Computed properties of Mg3Sc2Os (P4/mmm)

Mg3Sc2Os was modelled from Mg3Sc2Ru (P4/mmm; itself a constructed crystal) by replacing Ru by Os.

r2SCAN: meta-GGA DFT (our DFT code), gave the structure
HSE06: hybrid DFT (our DFT code), relaxed for itself
PBEsol: plane-wave DFT (our DFT code), relaxed for itself
MACE-MPA-0: machine-learned potential, relaxed for itself

Computing times, on virtual CPUs of a shared Intel Xeon server
Method | k-points | One run
r2SCAN (our DFT code) | 12×12×3 | 1.9 min on 1 CPU
r2SCAN (VASP) | 12×12×3 | not given
PBEsol (our DFT code) | 12×12×3 | 83 s on 1 CPU
r2SCAN-L (VASP) | 12×12×3 | not given
LAK (VASP) | 12×12×3 | not given
HSE06 (our DFT code) | 10×10×3 | 2.1 min on 4 CPUs
MACE-MPA-0 | n/a | 1 s on 1 CPU
One run is the wall time to compute the 6-atom cell from scratch, at fixed geometry with those k-points, plus any analysis of its bands, orbitals and charges, which differs between methods.

HSE06 tends to make a metal's bands too wide and its moments too large, so a GGA is often nearer to measurement. The density of states is a broadened average over interpolated bands, and can be 20% or more from the value at the Fermi level itself.

The crystal is tetragonal (P4/mmm). Its primitive cell in extended XYZ format, in Å:
6
Lattice="3.238 0 0 0 3.238 0 0 0 12.0311" pbc="T T T"
Mg 0 0 0
Mg 1.619 1.619 2.1
Mg 1.619 1.619 9.931
Sc 0 0 4.485
Sc 0 0 7.546
Os 1.619 1.619 6.016

Property | r2SCAN | HSE06 | PBEsol | MACE-MPA-0
Formation energy (eV/atom) | −0.268 | −0.292 | −0.224 | −0.228
Volume per atom (Å³) | 21.02 | 21.29 | 20.66 | 21.49
Bulk modulus (GPa) | n/a | 59 | 59 | 50
Density of states at E_F (states/eV per atom) | 0.37 | 0.32 | 0.42 | n/a
Shear modulus (GPa) | n/a | n/a | 36 | 31
Debye temperature from elasticity (K) | n/a | n/a | 332 | 312
Highest phonon at Γ (cm⁻¹) | 308 | 316 | 303 | 265

It has no band gap in r2SCAN. It has none in HSE06 either.

At 0 K, r2SCAN finds no imaginary vibration at the zone centre.